Relaxed surfaces of Gd3Bi2O8 (Cm)

Miller indices refer to the conventional cell with roughly a = 13.2 Å, b = 3.8 Å, c = 9.6 Å, beta = 120.0°. A slab's termination, or an adsorbate's site, needn't be the most stable one. Unless it was free, the lattice is the bulk crystal's, which may come from another functional.

A (20-1) slab with C added as an adsorbate (8 Bi, 1 C, 12 Gd and 32 O atoms), relaxed in RPBE with the first 34 atoms held:
53
Lattice="7.6164 0 0 -1.9045 8.5791 0 0 0 27.3506" pbc="T T F"
O 1.894 2.212 6.457
O 5.702 2.212 6.457
Bi -0.009 1.122 6.989
Bi 3.799 1.122 6.989
O -0.005 5.433 7.575
O 3.804 5.433 7.575
Gd 1.902 4.233 7.731
Gd 5.71 4.233 7.731
O -0.012 2.571 8.572
O 3.796 2.571 8.572
O 1.899 8.158 8.788
O 5.707 8.158 8.788
Gd -0.003 6.86 9.517
Gd 3.805 6.86 9.517
O 1.897 5.283 9.731
O 5.705 5.283 9.731
Gd -0.006 1.308 10.51
Gd 3.802 1.308 10.51
O 1.899 0.278 10.825
O 5.707 0.278 10.825
O -0.005 3.29 11.856
O 3.803 3.29 11.856
Bi 1.898 4.722 11.881
Bi 5.706 4.722 11.881
O -0.004 6.095 11.874
O 3.804 6.095 11.874
O -0.004 0.706 12.97
O 3.804 0.706 12.97
Bi -0.005 8.181 13.421
Bi 3.804 8.181 13.421
O 1.901 4.145 14.055
O 5.71 4.145 14.055
Gd -0.006 2.665 14.32
Gd 3.802 2.665 14.32
O 1.943 1.314 15.134
O 5.668 1.346 15.106
O 3.846 6.815 15.316
O -0.025 6.774 15.367
Gd 1.885 5.513 16.098
Gd 5.72 5.57 16.112
O -0.011 3.846 16.259
O 3.81 4.257 16.639
Gd 3.77 8.514 16.911
Gd 0.042 8.477 16.952
O 1.928 7.452 17.275
O 5.696 7.652 17.365
Bi -0.025 3.399 18.339
O 1.572 4.731 18.405
O 6.038 4.791 18.396
O 2.668 1.517 18.628
O 4.94 1.527 18.622
C 3.802 2.08 18.757
Bi 3.797 4.446 18.842

A (010) slab (16 Bi, 24 Gd and 64 O atoms), relaxed in r2SCAN with the first 52 atoms held:
104
Lattice="9.6141 0 0 3.7098 22.572 0 0 0 20.9819" pbc="T T F"
Bi 6.77 1.328 8.308
O 9.123 1.435 8.308
O 4.224 1.615 8.308
O 2.192 3.405 8.308
O 7.059 3.697 8.308
Gd 9.456 3.741 8.308
Gd 3.347 5.631 8.308
O 1.024 5.915 8.308
O 5.568 6.213 8.308
Bi 6.572 8.145 8.308
O 7.595 10.095 8.308
O 2.642 10.356 8.308
Gd 9.911 10.66 8.308
Bi 3.818 12.614 8.308
O 6.17 12.721 8.308
O 10.886 12.901 8.308
O 8.854 14.691 8.308
O 4.107 14.983 8.308
Gd 6.504 15.027 8.308
Gd 10.009 16.917 8.308
O 7.686 17.201 8.308
O 12.23 17.499 8.308
Bi 3.62 19.431 8.308
O 4.643 21.381 8.308
O 9.304 21.642 8.308
Gd 6.958 21.946 8.308
O 7.308 0.272 10.175
O 2.237 0.57 10.175
Bi 3.241 2.502 10.175
O 4.264 4.452 10.175
O 8.925 4.713 10.175
Gd 6.58 5.017 10.175
Bi 10.101 6.971 10.175
O 2.839 7.078 10.175
O 7.555 7.258 10.175
O 5.523 9.048 10.175
O 10.39 9.34 10.175
Gd 3.173 9.384 10.175
Gd 6.678 11.274 10.175
O 4.355 11.558 10.175
O 8.899 11.856 10.175
Bi 9.903 13.788 10.175
O 10.926 15.738 10.175
O 5.973 15.999 10.175
Gd 3.627 16.303 10.175
Bi 7.149 18.257 10.175
O 9.501 18.364 10.175
O 4.602 18.544 10.175
O 12.185 20.334 10.175
O 7.438 20.626 10.175
Gd 9.835 20.67 10.175
Gd 3.726 22.56 10.175
O 7.264 0.293 6.368
O 8.834 4.521 6.398
Bi 10.257 6.984 6.438
O 4.311 11.579 6.369
O 5.879 15.794 6.394
Bi 7.307 18.272 6.438
Gd 3.179 9.455 6.489
Gd 9.842 20.742 6.489
Bi 3.249 2.532 6.626
Bi 9.911 13.818 6.625
O 2.034 0.637 6.658
O 4.516 4.321 6.72
Gd 6.72 5.035 6.661
O 2.862 7.235 6.713
O 10.424 9.086 6.716
Gd 6.583 11.282 6.687
O 8.696 11.923 6.658
O 11.178 15.607 6.721
Gd 3.769 16.32 6.66
O 9.524 18.521 6.712
O 7.472 20.371 6.717
Gd 13.245 22.568 6.687
O 5.407 9.164 6.959
O 12.068 20.451 6.961
O 7.894 7.111 7.115
O 4.939 18.398 7.111
O 4.561 1.467 11.37
O 11.224 12.755 11.371
O 2.076 3.521 11.524
O 8.738 14.805 11.525
O 9.146 1.591 11.771
O 7.093 3.441 11.765
Gd 3.252 5.639 11.796
O 5.365 6.28 11.826
O 7.848 9.963 11.762
Gd 10.053 10.676 11.823
O 6.193 12.878 11.77
O 4.142 14.73 11.77
Gd 9.915 16.925 11.796
O 12.027 17.566 11.825
O 4.896 21.25 11.762
Gd 7.1 21.963 11.823
Bi 6.58 8.176 11.858
Bi 3.628 19.462 11.858
Bi 6.928 1.341 12.045
Gd 9.463 3.812 11.994
Bi 3.976 12.63 12.046
Gd 6.511 15.099 11.995
O 0.981 5.936 12.114
O 2.549 10.152 12.089
O 7.643 17.222 12.114
O 9.213 21.445 12.086

A (010) slab with H2O added as an adsorbate (16 Bi, 24 Gd, 2 H and 65 O atoms), relaxed in r2SCAN with the first 26 atoms held:
107
Lattice="9.6141 0 0 3.7098 22.572 0 0 0 20.9819" pbc="T T F"
O 7.264 0.293 6.368
O 8.834 4.521 6.398
Bi 10.257 6.984 6.438
O 4.311 11.579 6.368
O 5.879 15.794 6.393
Bi 7.307 18.272 6.437
Gd 3.179 9.455 6.489
Gd 9.842 20.742 6.489
Bi 3.249 2.532 6.625
Bi 9.911 13.818 6.625
O 2.034 0.637 6.657
O 4.516 4.321 6.72
Gd 6.72 5.035 6.66
O 2.862 7.235 6.713
O 10.424 9.086 6.715
Gd 6.583 11.282 6.686
O 8.696 11.923 6.658
O 11.178 15.607 6.72
Gd 3.769 16.32 6.659
O 9.524 18.521 6.712
O 7.472 20.371 6.716
Gd 13.245 22.568 6.686
O 5.407 9.164 6.959
O 12.068 20.451 6.96
O 7.894 7.111 7.114
O 4.939 18.398 7.11
Gd 9.432 3.734 8.228
Gd 3.388 5.674 8.195
Gd 9.847 10.611 8.207
O 10.897 12.86 8.24
Gd 6.477 15.034 8.241
Gd 10.057 16.966 8.185
Gd 6.901 21.905 8.215
Bi 6.726 1.198 8.284
O 4.226 1.589 8.253
O 2.22 3.413 8.292
O 10.557 5.972 8.271
O 2.734 10.402 8.343
Bi 3.784 12.469 8.295
O 8.887 14.69 8.297
O 7.605 17.272 8.284
O 9.381 21.697 8.333
O 9.076 1.342 8.359
O 7.103 3.791 8.377
O 5.586 6.339 8.375
Bi 6.606 8.151 8.363
O 7.568 10.014 8.409
O 6.119 12.624 8.368
O 4.155 15.097 8.396
O 12.247 17.626 8.383
Bi 3.657 19.442 8.365
O 4.622 21.301 8.408
O 4.312 4.338 10.044
O 10.979 15.596 10.043
O 2.232 0.722 10.072
Bi 3.317 2.505 10.068
O 10.417 9.448 10.066
O 8.887 11.984 10.061
Bi 9.993 13.745 10.053
O 7.465 20.718 10.074
O 9.002 4.779 10.199
O 2.773 6.974 10.181
O 7.538 7.261 10.217
O 5.51 9.042 10.18
O 6.061 16.074 10.223
O 9.449 18.247 10.195
O 4.58 18.541 10.223
O 12.182 20.336 10.18
Gd 6.564 4.962 10.274
Bi 10.028 6.813 10.324
Gd 3.1 9.349 10.343
Gd 3.62 16.273 10.289
Gd 0.026 0.048 10.369
O 7.228 0.292 10.361
Gd 6.684 11.314 10.371
O 4.267 11.558 10.397
Bi 7.125 18.125 10.352
Gd 9.776 20.666 10.35
O 4.579 1.471 11.337
O 11.244 12.707 11.334
O 2.109 3.504 11.42
O 8.783 14.726 11.411
O 7.16 3.437 11.808
Gd 3.273 5.612 11.811
O 5.391 6.229 11.809
O 7.853 9.975 11.794
Gd 9.987 10.685 11.762
O 4.219 14.74 11.828
Gd 9.934 16.794 11.752
O 4.899 21.255 11.791
Gd 7.059 22 11.761
Bi 6.514 8.146 11.869
O 12.01 17.512 11.855
Bi 3.582 19.461 11.867
O 9.136 1.535 11.963
Gd 9.537 3.75 12.014
O 6.187 12.832 11.963
Gd 6.618 15.053 12.019
Bi 6.864 1.371 12.156
Bi 3.959 12.685 12.174
O 9.085 21.353 12.222
O 10.537 5.833 12.28
O 2.366 9.876 12.298
O 7.715 17.091 12.27
H 2.647 8.466 13.041
H 1.833 7.144 13.267
O 2.747 7.496 13.343

A (010) slab with H2O added as an adsorbate (16 Bi, 24 Gd, 2 H and 65 O atoms), relaxed in r2SCAN with the first 26 atoms held:
107
Lattice="9.6141 0 0 3.7098 22.572 0 0 0 20.9819" pbc="T T F"
O 7.264 0.293 6.368
O 8.834 4.521 6.398
Bi 10.257 6.984 6.438
O 4.311 11.579 6.368
O 5.879 15.794 6.393
Bi 7.307 18.272 6.437
Gd 3.179 9.455 6.489
Gd 9.842 20.742 6.489
Bi 3.249 2.532 6.625
Bi 9.911 13.818 6.625
O 2.034 0.637 6.657
O 4.516 4.321 6.72
Gd 6.72 5.035 6.66
O 2.862 7.235 6.713
O 10.424 9.086 6.715
Gd 6.583 11.282 6.686
O 8.696 11.923 6.658
O 11.178 15.607 6.72
Gd 3.769 16.32 6.659
O 9.524 18.521 6.712
O 7.472 20.371 6.716
Gd 13.245 22.568 6.686
O 5.407 9.164 6.959
O 12.068 20.451 6.96
O 7.894 7.111 7.114
O 4.939 18.398 7.11
O 4.226 1.585 8.25
Gd 9.425 3.752 8.247
Gd 3.396 5.68 8.184
Gd 9.851 10.611 8.216
Gd 6.482 15.041 8.241
Gd 10.053 16.959 8.189
Gd 6.897 21.896 8.214
Bi 6.731 1.194 8.284
O 2.219 3.414 8.291
O 10.556 5.989 8.283
O 2.709 10.423 8.323
Bi 3.78 12.503 8.273
O 6.124 12.646 8.345
O 10.886 12.862 8.251
O 8.884 14.689 8.294
O 7.603 17.273 8.285
O 9.387 21.702 8.336
O 9.074 1.349 8.358
O 7.108 3.824 8.402
O 5.583 6.344 8.381
Bi 6.608 8.156 8.364
O 7.573 10.014 8.399
O 4.154 15.104 8.396
O 12.241 17.627 8.382
Bi 3.654 19.439 8.367
O 4.617 21.302 8.41
Bi 3.313 2.482 10.049
O 4.306 4.327 10.041
O 10.969 15.587 10.047
O 2.229 0.71 10.065
O 10.428 9.392 10.074
O 8.905 11.953 10.077
Bi 9.987 13.729 10.068
O 7.464 20.726 10.074
O 9.017 4.793 10.235
O 2.779 6.969 10.197
O 7.534 7.258 10.227
O 5.518 9.044 10.162
O 6.049 16.075 10.227
O 9.441 18.242 10.201
O 4.571 18.542 10.225
O 12.175 20.342 10.181
Gd 6.567 4.99 10.297
Bi 10.066 6.855 10.325
Gd 3.146 9.383 10.307
Gd 6.679 11.351 10.349
O 4.274 11.593 10.337
Gd 3.61 16.262 10.296
Gd 0.023 0.048 10.371
O 7.227 0.304 10.363
Bi 7.115 18.106 10.363
Gd 9.769 20.659 10.355
O 4.572 1.479 11.339
O 2.092 3.476 11.396
O 11.234 12.704 11.355
O 8.759 14.721 11.399
O 7.795 9.983 11.75
O 7.159 3.464 11.834
Gd 3.267 5.521 11.752
Gd 9.977 10.594 11.794
O 4.194 14.72 11.814
Gd 9.921 16.782 11.754
O 4.89 21.266 11.796
Gd 7.055 21.995 11.763
O 5.334 6.235 11.852
Bi 6.532 8.185 11.867
O 6.179 12.827 11.949
O 11.997 17.518 11.855
Bi 3.569 19.456 11.868
O 9.135 1.566 11.955
Gd 9.544 3.774 12.036
Gd 6.582 15.025 12.022
Bi 6.871 1.391 12.155
O 2.535 10.046 12.214
Bi 3.897 12.641 12.152
O 9.08 21.351 12.224
O 1.034 5.872 12.323
O 7.705 17.081 12.269
H 10.405 7.564 13.097
H 1.653 8.896 13.066
O 10.358 8.53 13.278

A (010) slab with H2O added as an adsorbate (16 Bi, 24 Gd, 2 H and 65 O atoms), relaxed in r2SCAN with the first 26 atoms held:
107
Lattice="9.6141 0 0 3.7098 22.572 0 0 0 20.9819" pbc="T T F"
O 7.264 0.293 6.368
O 8.834 4.521 6.398
Bi 10.257 6.984 6.438
O 4.311 11.579 6.368
O 5.879 15.794 6.393
Bi 7.307 18.272 6.437
Gd 3.179 9.455 6.489
Gd 9.842 20.742 6.489
Bi 3.249 2.532 6.625
Bi 9.911 13.818 6.625
O 2.034 0.637 6.657
O 4.516 4.321 6.72
Gd 6.72 5.035 6.66
O 2.862 7.235 6.713
O 10.424 9.086 6.715
Gd 6.583 11.282 6.686
O 8.696 11.923 6.658
O 11.178 15.607 6.72
Gd 3.769 16.32 6.659
O 9.524 18.521 6.712
O 7.472 20.371 6.716
Gd 13.245 22.568 6.686
O 5.407 9.164 6.959
O 12.068 20.451 6.96
O 7.894 7.111 7.114
O 4.939 18.398 7.11
O 4.231 1.578 8.241
Gd 9.428 3.748 8.239
Gd 3.389 5.677 8.185
Gd 9.844 10.615 8.21
Gd 10.064 16.963 8.189
Gd 6.899 21.895 8.209
Bi 6.736 1.197 8.285
O 2.218 3.405 8.29
O 10.552 5.984 8.285
O 2.704 10.42 8.32
Bi 3.776 12.482 8.286
O 10.866 12.876 8.268
O 8.872 14.713 8.284
Gd 6.473 15.067 8.274
O 7.584 17.299 8.291
O 9.386 21.695 8.336
O 9.079 1.347 8.358
O 7.105 3.807 8.392
O 5.579 6.334 8.375
Bi 6.604 8.145 8.364
O 7.568 10.006 8.402
O 6.111 12.635 8.371
O 4.181 15.129 8.4
O 12.249 17.628 8.389
Bi 3.657 19.439 8.363
O 4.62 21.3 8.404
Bi 3.32 2.468 10.04
O 4.302 4.315 10.034
O 10.993 15.591 10.031
O 2.245 0.688 10.057
O 10.403 9.423 10.06
O 8.848 12 10.075
Bi 9.94 13.777 10.066
O 7.47 20.69 10.066
O 9.003 4.777 10.223
O 2.773 6.946 10.199
O 7.515 7.23 10.228
O 5.503 9.021 10.171
O 9.461 18.228 10.19
O 4.62 18.568 10.198
O 12.197 20.332 10.199
O 7.241 0.29 10.349
Gd 6.56 4.965 10.293
Gd 3.089 9.353 10.322
O 4.236 11.524 10.326
O 6.107 16.115 10.331
Gd 3.665 16.244 10.3
Bi 7.107 18.154 10.314
Gd 9.793 20.652 10.342
Gd 0.032 0.04 10.367
Bi 10.054 6.814 10.358
Gd 6.652 11.276 10.363
O 4.587 1.463 11.32
O 11.172 12.726 11.347
O 2.101 3.433 11.395
O 8.751 14.807 11.416
O 4.167 14.542 11.625
O 7.163 3.43 11.817
Gd 3.253 5.493 11.755
O 7.847 9.914 11.766
Gd 9.979 10.687 11.751
Gd 10.027 16.809 11.752
O 4.918 21.261 11.795
Gd 7.079 21.99 11.754
O 5.334 6.2 11.862
Bi 6.509 8.145 11.871
O 12.077 17.496 11.853
Bi 3.631 19.459 11.869
O 9.14 1.526 11.962
Gd 9.54 3.737 12.022
O 6.112 12.633 12.035
Bi 3.809 12.534 12.143
Gd 6.497 14.794 12.1
Bi 6.87 1.356 12.151
O 2.42 10.075 12.195
O 9.114 21.38 12.198
O 1.034 5.788 12.272
O 7.949 17.5 12.434
H 7.336 17.177 13.134
O 6.343 15.95 13.923
H 5.846 16.056 14.733

A (010) slab with H2O added as an adsorbate (16 Bi, 24 Gd, 2 H and 65 O atoms), relaxed in r2SCAN with the first 26 atoms held:
107
Lattice="9.6141 0 0 3.7098 22.572 0 0 0 20.9819" pbc="T T F"
O 7.264 0.293 6.368
O 8.834 4.521 6.398
Bi 10.257 6.984 6.438
O 4.311 11.579 6.368
O 5.879 15.794 6.393
Bi 7.307 18.272 6.437
Gd 3.179 9.455 6.489
Gd 9.842 20.742 6.489
Bi 3.249 2.532 6.625
Bi 9.911 13.818 6.625
O 2.034 0.637 6.657
O 4.516 4.321 6.72
Gd 6.72 5.035 6.66
O 2.862 7.235 6.713
O 10.424 9.086 6.715
Gd 6.583 11.282 6.686
O 8.696 11.923 6.658
O 11.178 15.607 6.72
Gd 3.769 16.32 6.659
O 9.524 18.521 6.712
O 7.472 20.371 6.716
Gd 13.245 22.568 6.686
O 5.407 9.164 6.959
O 12.068 20.451 6.96
O 7.894 7.111 7.114
O 4.939 18.398 7.11
O 4.239 1.597 8.249
Gd 9.448 3.728 8.214
Gd 3.391 5.679 8.177
Gd 9.836 10.599 8.231
O 10.882 12.848 8.246
Gd 6.46 15.031 8.244
Gd 10.056 16.977 8.18
Gd 6.91 21.915 8.215
Bi 6.737 1.205 8.285
O 2.227 3.409 8.296
O 10.557 5.957 8.259
Bi 3.761 12.433 8.304
O 8.879 14.698 8.289
O 7.605 17.27 8.28
O 9.383 21.692 8.335
O 9.087 1.339 8.356
O 7.117 3.747 8.352
O 5.595 6.32 8.359
Bi 6.596 8.144 8.369
O 7.567 10.015 8.423
O 2.76 10.35 8.391
O 6.083 12.613 8.374
O 4.144 15.093 8.396
O 12.248 17.634 8.378
Bi 3.66 19.45 8.363
O 4.632 21.303 8.406
O 4.316 4.373 10.03
O 8.813 12.04 10.041
Bi 9.966 13.787 10.036
O 10.964 15.628 10.033
O 2.257 0.736 10.072
Bi 3.343 2.526 10.075
O 2.777 7.033 10.093
O 5.445 9.022 10.127
O 7.47 20.72 10.076
O 9.028 4.787 10.19
Gd 6.606 4.933 10.249
O 7.496 7.266 10.203
O 10.43 9.55 10.208
O 6.045 16.094 10.21
O 9.447 18.27 10.181
O 4.583 18.553 10.221
O 12.193 20.346 10.177
Bi 10.025 6.816 10.307
Gd 3.609 16.302 10.276
Bi 7.124 18.16 10.329
Gd 9.79 20.679 10.349
Gd 0.051 0.06 10.365
O 7.259 0.292 10.37
Gd 6.596 11.312 10.371
Gd 3.076 9.383 10.499
O 4.201 11.552 10.489
O 4.616 1.478 11.324
O 11.182 12.78 11.346
O 2.152 3.521 11.433
O 8.759 14.766 11.397
Gd 3.316 5.729 11.748
Gd 9.925 16.827 11.744
O 7.222 3.418 11.781
O 7.728 10.077 11.836
Gd 9.758 10.838 11.772
O 11.997 17.544 11.844
O 4.918 21.261 11.789
Gd 7.075 22.015 11.759
O 5.534 6.061 11.87
Bi 6.344 8.072 11.869
O 4.199 14.819 11.859
Bi 3.591 19.478 11.867
O 9.192 1.549 11.963
Gd 9.594 3.762 12.004
O 6.143 12.888 11.958
Gd 6.605 15.109 12.013
Bi 6.908 1.377 12.157
O 1.023 5.879 12.207
Bi 3.943 12.774 12.222
O 9.091 21.354 12.223
O 7.703 17.14 12.259
O 3.78 8.062 12.494
O 2.222 10.31 12.566
H 2.491 9.564 13.107
H 3.889 8.252 13.43

A (010) slab with NH3 added as an adsorbate (16 Bi, 24 Gd, 3 H, 1 N and 64 O atoms), relaxed in r2SCAN with the first 26 atoms held:
108
Lattice="9.6141 0 0 3.7098 22.572 0 0 0 20.9819" pbc="T T F"
O 7.264 0.293 6.368
O 8.834 4.521 6.398
Bi 10.257 6.984 6.438
O 4.311 11.579 6.368
O 5.879 15.794 6.393
Bi 7.307 18.272 6.437
Gd 3.179 9.455 6.489
Gd 9.842 20.742 6.489
Bi 3.249 2.532 6.625
Bi 9.911 13.818 6.625
O 2.034 0.637 6.657
O 4.516 4.321 6.72
Gd 6.72 5.035 6.66
O 2.862 7.235 6.713
O 10.424 9.086 6.715
Gd 6.583 11.282 6.686
O 8.696 11.923 6.658
O 11.178 15.607 6.72
Gd 3.769 16.32 6.659
O 9.524 18.521 6.712
O 7.472 20.371 6.716
Gd 13.245 22.568 6.686
O 5.407 9.164 6.959
O 12.068 20.451 6.96
O 7.894 7.111 7.114
O 4.939 18.398 7.11
O 4.228 1.581 8.247
Gd 3.392 5.679 8.186
Gd 9.85 10.609 8.213
O 10.891 12.866 8.246
Gd 6.474 15.034 8.24
Gd 10.054 16.965 8.185
Gd 6.898 21.897 8.211
Bi 6.734 1.193 8.287
O 2.219 3.407 8.296
Gd 9.426 3.761 8.251
O 10.56 5.979 8.283
O 2.725 10.414 8.334
Bi 3.78 12.478 8.285
O 8.882 14.695 8.291
O 7.601 17.273 8.284
O 9.382 21.699 8.332
O 9.075 1.346 8.362
O 7.11 3.818 8.393
O 5.584 6.342 8.382
Bi 6.607 8.154 8.365
O 7.569 10.014 8.41
O 6.123 12.63 8.362
O 4.153 15.102 8.397
O 12.243 17.626 8.381
Bi 3.654 19.438 8.364
O 4.62 21.297 8.406
O 4.31 4.323 10.034
Bi 9.982 13.757 10.044
O 10.968 15.605 10.038
O 2.229 0.698 10.063
Bi 3.319 2.472 10.052
O 10.42 9.448 10.074
O 8.891 11.988 10.062
O 7.463 20.706 10.066
O 9.003 4.806 10.244
O 2.801 6.968 10.189
O 7.522 7.262 10.229
O 5.512 9.053 10.181
O 6.054 16.07 10.224
O 9.442 18.242 10.197
O 4.573 18.534 10.226
O 12.179 20.329 10.178
Gd 6.572 4.977 10.287
Gd 3.613 16.265 10.293
Gd 9.771 20.651 10.344
Gd 0.023 0.032 10.368
O 7.226 0.274 10.354
Bi 10.072 6.817 10.36
Gd 3.104 9.376 10.354
Gd 6.686 11.329 10.37
O 4.276 11.581 10.364
Bi 7.115 18.114 10.356
O 4.579 1.442 11.323
O 11.244 12.749 11.328
O 2.129 3.445 11.43
O 8.769 14.73 11.401
Gd 3.275 5.513 11.747
O 7.131 3.394 11.757
O 7.846 9.967 11.804
Gd 10.01 10.707 11.763
O 4.209 14.733 11.826
Gd 9.922 16.791 11.754
O 4.897 21.243 11.793
Gd 7.054 21.977 11.754
O 5.374 6.201 11.91
Bi 6.522 8.176 11.866
O 12.001 17.508 11.862
Bi 3.572 19.449 11.869
O 9.128 1.506 11.971
Gd 9.538 3.701 12.048
O 6.183 12.824 11.965
Gd 6.596 15.038 12.02
Bi 6.85 1.345 12.147
O 2.416 10.053 12.234
Bi 3.919 12.663 12.157
O 9.081 21.332 12.219
O 1.072 5.841 12.263
O 7.704 17.085 12.276
H 7.715 4.96 14.052
H 9.221 5.642 14.087
N 8.7 4.778 14.226
H 8.793 4.5 15.195

A (010) slab with NH3 added as an adsorbate (16 Bi, 24 Gd, 3 H, 1 N and 64 O atoms), relaxed in r2SCAN with the first 26 atoms held:
108
Lattice="9.6141 0 0 3.7098 22.572 0 0 0 20.9819" pbc="T T F"
O 7.264 0.293 6.368
O 8.834 4.521 6.398
Bi 10.257 6.984 6.438
O 4.311 11.579 6.368
O 5.879 15.794 6.393
Bi 7.307 18.272 6.437
Gd 3.179 9.455 6.489
Gd 9.842 20.742 6.489
Bi 3.249 2.532 6.625
Bi 9.911 13.818 6.625
O 2.034 0.637 6.657
O 4.516 4.321 6.72
Gd 6.72 5.035 6.66
O 2.862 7.235 6.713
O 10.424 9.086 6.715
Gd 6.583 11.282 6.686
O 8.696 11.923 6.658
O 11.178 15.607 6.72
Gd 3.769 16.32 6.659
O 9.524 18.521 6.712
O 7.472 20.371 6.716
Gd 13.245 22.568 6.686
O 5.407 9.164 6.959
O 12.068 20.451 6.96
O 7.894 7.111 7.114
O 4.939 18.398 7.11
Gd 9.439 3.726 8.219
Gd 3.387 5.671 8.207
Gd 9.839 10.61 8.213
O 10.891 12.851 8.245
Gd 6.477 15.041 8.243
Gd 10.058 16.972 8.183
Gd 6.904 21.914 8.215
Bi 6.722 1.204 8.282
O 4.229 1.588 8.252
O 2.219 3.405 8.294
O 10.574 5.947 8.254
Bi 3.786 12.477 8.297
O 8.886 14.69 8.295
O 7.606 17.272 8.284
O 9.377 21.691 8.332
O 9.078 1.337 8.359
O 7.097 3.762 8.355
O 5.59 6.335 8.364
Bi 6.604 8.148 8.36
O 7.565 10.019 8.416
O 2.751 10.371 8.364
O 6.104 12.624 8.371
O 4.15 15.079 8.394
O 12.252 17.624 8.382
Bi 3.659 19.447 8.364
O 4.626 21.301 8.407
O 4.312 4.334 10.033
O 10.978 15.601 10.041
O 2.239 0.723 10.07
Bi 3.317 2.517 10.081
O 10.436 9.528 10.13
O 8.857 12.007 10.061
Bi 9.986 13.758 10.052
O 7.463 20.706 10.075
O 8.978 4.785 10.167
O 2.773 7.052 10.159
O 7.525 7.293 10.206
O 5.477 9.056 10.163
O 6.051 16.082 10.218
O 9.451 18.255 10.187
O 4.583 18.549 10.222
O 12.184 20.339 10.177
Gd 6.557 4.941 10.251
Bi 10.012 6.813 10.299
Gd 3.091 9.351 10.342
Gd 3.618 16.29 10.284
Bi 7.13 18.153 10.34
Gd 9.782 20.676 10.349
Gd 0.029 0.059 10.365
O 7.227 0.29 10.363
Gd 6.649 11.319 10.37
O 4.232 11.573 10.436
O 4.584 1.464 11.335
O 2.097 3.488 11.433
O 11.205 12.725 11.362
O 8.775 14.745 11.404
Gd 9.934 16.81 11.749
O 7.159 3.433 11.795
O 5.43 6.228 11.757
O 7.821 10.04 11.804
Gd 9.883 10.748 11.772
O 4.213 14.775 11.845
O 12.008 17.518 11.847
O 4.901 21.257 11.79
Gd 7.061 22.004 11.76
Gd 3.232 5.702 11.868
Bi 6.449 8.116 11.856
Bi 3.586 19.474 11.866
O 9.135 1.54 11.955
Gd 9.536 3.761 11.989
O 6.172 12.859 11.969
Gd 6.62 15.09 12.016
Bi 6.865 1.374 12.155
O 10.522 5.856 12.184
Bi 3.973 12.731 12.204
O 9.081 21.347 12.223
O 7.713 17.116 12.265
O 2.35 9.96 12.442
H 2.655 9.153 12.942
N 3.246 7.417 13.473
H 2.402 7.442 14.041
H 4.008 7.589 14.123

A (010) slab with NH3 added as an adsorbate (16 Bi, 24 Gd, 3 H, 1 N and 64 O atoms), relaxed in r2SCAN with the first 26 atoms held:
108
Lattice="9.6141 0 0 3.7098 22.572 0 0 0 20.9819" pbc="T T F"
O 7.264 0.293 6.368
O 8.834 4.521 6.398
Bi 10.257 6.984 6.438
O 4.311 11.579 6.368
O 5.879 15.794 6.393
Bi 7.307 18.272 6.437
Gd 3.179 9.455 6.489
Gd 9.842 20.742 6.489
Bi 3.249 2.532 6.625
Bi 9.911 13.818 6.625
O 2.034 0.637 6.657
O 4.516 4.321 6.72
Gd 6.72 5.035 6.66
O 2.862 7.235 6.713
O 10.424 9.086 6.715
Gd 6.583 11.282 6.686
O 8.696 11.923 6.658
O 11.178 15.607 6.72
Gd 3.769 16.32 6.659
O 9.524 18.521 6.712
O 7.472 20.371 6.716
Gd 13.245 22.568 6.686
O 5.407 9.164 6.959
O 12.068 20.451 6.96
O 7.894 7.111 7.114
O 4.939 18.398 7.11
Gd 9.433 3.735 8.228
Gd 3.39 5.674 8.198
Gd 9.847 10.61 8.207
O 10.896 12.863 8.242
Gd 6.476 15.033 8.24
Gd 10.057 16.965 8.184
Gd 6.901 21.904 8.214
Bi 6.728 1.198 8.285
O 4.228 1.586 8.25
O 2.22 3.41 8.294
O 10.563 5.975 8.275
O 2.731 10.409 8.339
Bi 3.783 12.469 8.293
O 8.886 14.691 8.296
O 7.603 17.273 8.285
O 9.382 21.695 8.334
O 9.077 1.341 8.36
O 7.101 3.786 8.374
O 5.586 6.337 8.375
Bi 6.606 8.151 8.362
O 7.567 10.015 8.41
O 6.12 12.625 8.367
O 4.155 15.1 8.397
O 12.246 17.626 8.383
Bi 3.657 19.441 8.365
O 4.623 21.3 8.408
O 4.31 4.33 10.042
O 10.977 15.596 10.042
O 2.235 0.715 10.069
Bi 3.322 2.496 10.066
O 10.415 9.446 10.061
O 8.888 11.985 10.06
Bi 9.991 13.746 10.05
O 7.465 20.712 10.071
O 8.996 4.776 10.193
O 2.774 6.981 10.206
O 7.534 7.26 10.215
O 5.508 9.043 10.174
O 6.06 16.073 10.223
O 9.447 18.245 10.195
O 4.58 18.539 10.223
O 12.183 20.335 10.18
Gd 6.561 4.959 10.275
Bi 10.036 6.816 10.336
Gd 3.098 9.357 10.347
Gd 3.619 16.272 10.289
Gd 9.777 20.663 10.349
Gd 0.028 0.044 10.368
O 7.23 0.288 10.361
Gd 6.687 11.314 10.372
O 4.27 11.564 10.391
Bi 7.125 18.123 10.352
O 4.585 1.46 11.333
O 11.246 12.717 11.331
O 2.117 3.476 11.429
O 8.782 14.725 11.41
O 7.16 3.432 11.811
Gd 3.255 5.594 11.819
O 5.392 6.221 11.811
O 7.851 9.971 11.797
Gd 9.993 10.683 11.76
O 4.217 14.74 11.829
Gd 9.933 16.792 11.751
O 4.901 21.252 11.792
Gd 7.06 21.994 11.758
Bi 6.509 8.143 11.859
O 12.009 17.511 11.857
Bi 3.582 19.458 11.867
O 9.136 1.527 11.965
Gd 9.541 3.746 12
O 6.185 12.829 11.968
Gd 6.617 15.05 12.017
Bi 6.869 1.366 12.156
Bi 3.951 12.682 12.169
O 9.083 21.342 12.223
O 10.562 5.811 12.258
O 2.372 9.903 12.284
O 7.714 17.088 12.272
H 2.767 8.336 13.246
N 2.936 7.399 13.668
H 2.022 7.088 13.984
H 3.525 7.54 14.48
